Relaxed structures: Fm-3m Al(111) on I4/mcm KInTe2(100)

18 cells of Al(111) on 2 of KInTe2(100), with [10-1] along [010]; the film is strained by +2.2% and +0.4% in the plane and −0.8% along its normal. The learned potential PET-MAD placed the film on the substrate, for up to three pairs of terminations. DFT then relaxed up to 6 Å on each side of the interface, with the rest of the substrate held and the rest of the film rigid, and the same atoms of each slab alone.

The interface (Al108In24K24Te48), relaxed in r2SCAN+rVV10:
204
Lattice="0 8.6211 0 -14.6714 0 0 0 0 51.84" pbc="T T F"
Te -7.337 1.601 6.6
Te -0.001 1.601 6.6
Te -11.004 7.028 6.605
Te -3.668 7.028 6.605
In -12.839 0.004 8.038
In -9.168 0.004 8.037
In -5.503 0.004 8.038
In -1.833 0.004 8.037
K -12.834 4.316 8.316
K -9.174 4.314 8.318
K -5.498 4.316 8.316
K -1.839 4.314 8.318
Te -11.004 1.516 9.579
Te -3.668 1.516 9.579
Te -7.337 7.109 9.58
Te -0.001 7.109 9.58
Te -7.336 2.77 10.97
Te -0.001 2.77 10.97
Te -11.002 5.85 10.971
Te -3.666 5.85 10.971
K -12.838 0 12.473
K -9.17 0 12.473
K -5.502 0 12.473
K -1.834 0 12.473
In -12.838 4.311 12.473
In -9.17 4.311 12.473
In -5.502 4.311 12.473
In -1.834 4.311 12.473
Te -11.004 2.788 13.995
Te -3.668 2.788 13.995
Te -7.336 5.833 13.995
Te 0 5.833 13.995
Te -7.336 1.523 15.261
Te 0 1.523 15.261
Te -11.004 7.098 15.261
Te -3.668 7.098 15.261
In -12.838 0 16.783
In -9.17 0 16.783
In -5.502 0 16.783
In -1.834 0 16.783
K -12.838 4.311 16.783
K -9.17 4.311 16.783
K -5.502 4.311 16.783
K -1.834 4.311 16.783
Te -11.004 1.523 18.306
Te -3.668 1.523 18.306
Te -7.336 7.098 18.306
Te 0 7.098 18.306
Te -7.336 2.788 19.571
Te 0 2.788 19.571
Te -11.004 5.833 19.571
Te -3.668 5.833 19.571
K -12.838 0 21.094
K -9.17 0 21.094
K -5.502 0 21.094
K -1.834 0 21.094
In -12.838 4.311 21.094
In -9.17 4.311 21.094
In -5.502 4.311 21.094
In -1.834 4.311 21.094
Te -11.004 2.788 22.617
Te -3.668 2.788 22.617
Te -7.336 5.833 22.617
Te 0 5.833 22.617
Te -7.336 1.523 23.882
Te 0 1.523 23.882
Te -11.004 7.098 23.882
Te -3.668 7.098 23.882
In -12.838 0 25.404
In -9.17 0 25.404
In -5.502 0 25.404
In -1.834 0 25.404
K -12.838 4.311 25.404
K -9.17 4.311 25.404
K -5.502 4.311 25.404
K -1.834 4.311 25.404
Te -11.005 1.527 26.928
Te -3.67 1.539 26.934
Te -7.332 7.094 26.936
Te -0.003 7.09 26.93
Te -14.665 2.727 28.134
Te -3.692 5.987 28.079
Te -7.348 2.71 28.155
Te -10.995 5.879 28.197
In -1.839 4.39 29.528
In -5.494 4.354 29.555
K -12.874 8.581 29.63
K -9.163 8.563 29.633
K -1.834 0.046 29.656
K -5.498 0.063 29.735
In -12.872 4.317 29.667
In -9.153 4.288 29.683
Te -11.037 2.57 31.023
Te -3.644 2.832 31.165
Te -7.287 5.923 31.18
Te -0.052 5.952 31.175
Al -13.54 1.138 33.793
Al -8.643 1.133 33.803
Al -11.102 2.599 33.794
Al -6.231 2.571 33.828
Al -3.767 4.038 33.775
Al -6.176 5.425 33.815
Al -1.336 5.428 33.794
Al -13.487 6.898 33.822
Al -8.699 6.912 33.83
Al -3.751 6.866 33.782
Al -11.089 8.318 33.818
Al -6.204 8.329 33.824
Al -1.321 8.327 33.837
Al -3.772 1.074 33.857
Al -1.273 2.567 33.855
Al -13.521 3.985 33.903
Al -8.68 3.998 33.928
Al -11.089 5.472 33.859
Al -11.895 1.139 36.125
Al -2.117 1.124 36.145
Al -7.019 1.15 36.138
Al -4.56 2.589 36.118
Al -14.354 5.449 36.124
Al -4.559 5.449 36.145
Al -11.896 6.89 36.146
Al -7.013 6.872 36.117
Al -2.132 6.874 36.131
Al -14.336 8.329 36.141
Al -9.459 8.326 36.141
Al -4.569 8.303 36.145
Al -14.353 2.562 36.158
Al -9.467 2.57 36.16
Al -11.89 4.011 36.164
Al -7.017 4.012 36.159
Al -2.137 4.008 36.15
Al -9.469 5.463 36.174
Al -10.247 1.138 38.417
Al -5.357 1.138 38.417
Al -0.466 1.138 38.417
Al -12.692 2.575 38.417
Al -7.802 2.575 38.417
Al -2.911 2.575 38.417
Al -10.247 4.012 38.417
Al -5.357 4.012 38.417
Al -0.466 4.012 38.417
Al -12.692 5.449 38.417
Al -7.802 5.449 38.417
Al -2.911 5.449 38.417
Al -10.247 6.885 38.417
Al -5.357 6.885 38.417
Al -0.466 6.885 38.417
Al -12.692 8.322 38.417
Al -7.802 8.322 38.417
Al -2.911 8.322 38.417
Al -13.508 1.138 40.695
Al -8.617 1.138 40.695
Al -3.726 1.138 40.695
Al -11.062 2.575 40.695
Al -6.172 2.575 40.695
Al -1.281 2.575 40.695
Al -13.508 4.012 40.695
Al -8.617 4.012 40.695
Al -3.726 4.012 40.695
Al -11.062 5.449 40.695
Al -6.172 5.449 40.695
Al -1.281 5.449 40.695
Al -13.508 6.885 40.695
Al -8.617 6.885 40.695
Al -3.726 6.885 40.695
Al -11.062 8.322 40.695
Al -6.172 8.322 40.695
Al -1.281 8.322 40.695
Al -11.861 1.134 42.969
Al -6.971 1.134 42.969
Al -2.08 1.134 42.969
Al -14.307 2.571 42.969
Al -9.416 2.571 42.969
Al -4.526 2.571 42.969
Al -11.861 4.008 42.969
Al -6.971 4.008 42.969
Al -2.08 4.008 42.969
Al -14.307 5.445 42.969
Al -9.416 5.445 42.969
Al -4.526 5.445 42.969
Al -11.861 6.882 42.969
Al -6.971 6.882 42.969
Al -2.08 6.882 42.969
Al -14.307 8.319 42.969
Al -9.416 8.319 42.969
Al -4.526 8.319 42.969
Al -10.223 1.128 45.27
Al -5.333 1.128 45.27
Al -0.443 1.128 45.27
Al -12.669 2.565 45.27
Al -7.778 2.565 45.27
Al -2.888 2.565 45.27
Al -10.223 4.002 45.27
Al -5.333 4.002 45.27
Al -0.443 4.002 45.27
Al -12.669 5.439 45.27
Al -7.778 5.439 45.27
Al -2.888 5.439 45.27
Al -10.223 6.876 45.27
Al -5.333 6.876 45.27
Al -0.443 6.876 45.27
Al -12.669 8.312 45.27
Al -7.778 8.312 45.27
Al -2.888 8.312 45.27

The strained slab of Fm-3m Al(111) alone (Al108), relaxed in r2SCAN+rVV10:
108
Lattice="0 8.6211 0 -14.6714 0 0 0 0 25.6" pbc="T T F"
Al -13.537 1.148 7.086
Al -8.646 1.148 7.086
Al -3.756 1.148 7.086
Al -11.091 2.584 7.086
Al -6.201 2.584 7.086
Al -1.311 2.584 7.086
Al -13.537 4.021 7.086
Al -8.646 4.021 7.086
Al -3.756 4.021 7.086
Al -11.091 5.458 7.086
Al -6.201 5.458 7.086
Al -1.311 5.458 7.086
Al -13.537 6.895 7.086
Al -8.646 6.895 7.086
Al -3.756 6.895 7.086
Al -11.091 8.332 7.086
Al -6.201 8.332 7.086
Al -1.311 8.332 7.086
Al -11.897 1.144 9.387
Al -7.007 1.144 9.387
Al -2.116 1.144 9.387
Al -14.343 2.58 9.387
Al -9.452 2.58 9.387
Al -4.562 2.58 9.387
Al -11.897 4.017 9.387
Al -7.007 4.017 9.387
Al -2.116 4.017 9.387
Al -14.343 5.454 9.387
Al -9.452 5.454 9.387
Al -4.562 5.454 9.387
Al -11.897 6.891 9.387
Al -7.007 6.891 9.387
Al -2.116 6.891 9.387
Al -14.343 8.328 9.387
Al -9.452 8.328 9.387
Al -4.562 8.328 9.387
Al -10.257 1.144 11.661
Al -5.367 1.144 11.661
Al -0.476 1.144 11.661
Al -12.702 2.581 11.661
Al -7.812 2.581 11.661
Al -2.921 2.581 11.661
Al -10.257 4.018 11.661
Al -5.367 4.018 11.661
Al -0.476 4.018 11.661
Al -12.702 5.455 11.661
Al -7.812 5.455 11.661
Al -2.921 5.455 11.661
Al -10.257 6.891 11.661
Al -5.367 6.891 11.661
Al -0.476 6.891 11.661
Al -12.702 8.328 11.661
Al -7.812 8.328 11.661
Al -2.921 8.328 11.661
Al -13.517 1.144 13.939
Al -8.627 1.144 13.939
Al -3.736 1.144 13.939
Al -11.072 2.581 13.939
Al -6.182 2.581 13.939
Al -1.291 2.581 13.939
Al -13.517 4.018 13.939
Al -8.627 4.018 13.939
Al -3.736 4.018 13.939
Al -11.072 5.455 13.939
Al -6.182 5.455 13.939
Al -1.291 5.455 13.939
Al -13.517 6.891 13.939
Al -8.627 6.891 13.939
Al -3.736 6.891 13.939
Al -11.072 8.328 13.939
Al -6.182 8.328 13.939
Al -1.291 8.328 13.939
Al -11.871 1.14 16.213
Al -6.981 1.14 16.213
Al -2.091 1.14 16.213
Al -14.317 2.577 16.213
Al -9.426 2.577 16.213
Al -4.536 2.577 16.213
Al -11.871 4.014 16.213
Al -6.981 4.014 16.213
Al -2.091 4.014 16.213
Al -14.317 5.451 16.213
Al -9.426 5.451 16.213
Al -4.536 5.451 16.213
Al -11.871 6.888 16.213
Al -6.981 6.888 16.213
Al -2.091 6.888 16.213
Al -14.317 8.325 16.213
Al -9.426 8.325 16.213
Al -4.536 8.325 16.213
Al -10.233 1.134 18.514
Al -5.343 1.134 18.514
Al -0.452 1.134 18.514
Al -12.679 2.571 18.514
Al -7.788 2.571 18.514
Al -2.898 2.571 18.514
Al -10.233 4.008 18.514
Al -5.343 4.008 18.514
Al -0.452 4.008 18.514
Al -12.679 5.445 18.514
Al -7.788 5.445 18.514
Al -2.898 5.445 18.514
Al -10.233 6.882 18.514
Al -5.343 6.882 18.514
Al -0.452 6.882 18.514
Al -12.679 8.319 18.514
Al -7.788 8.319 18.514
Al -2.898 8.319 18.514
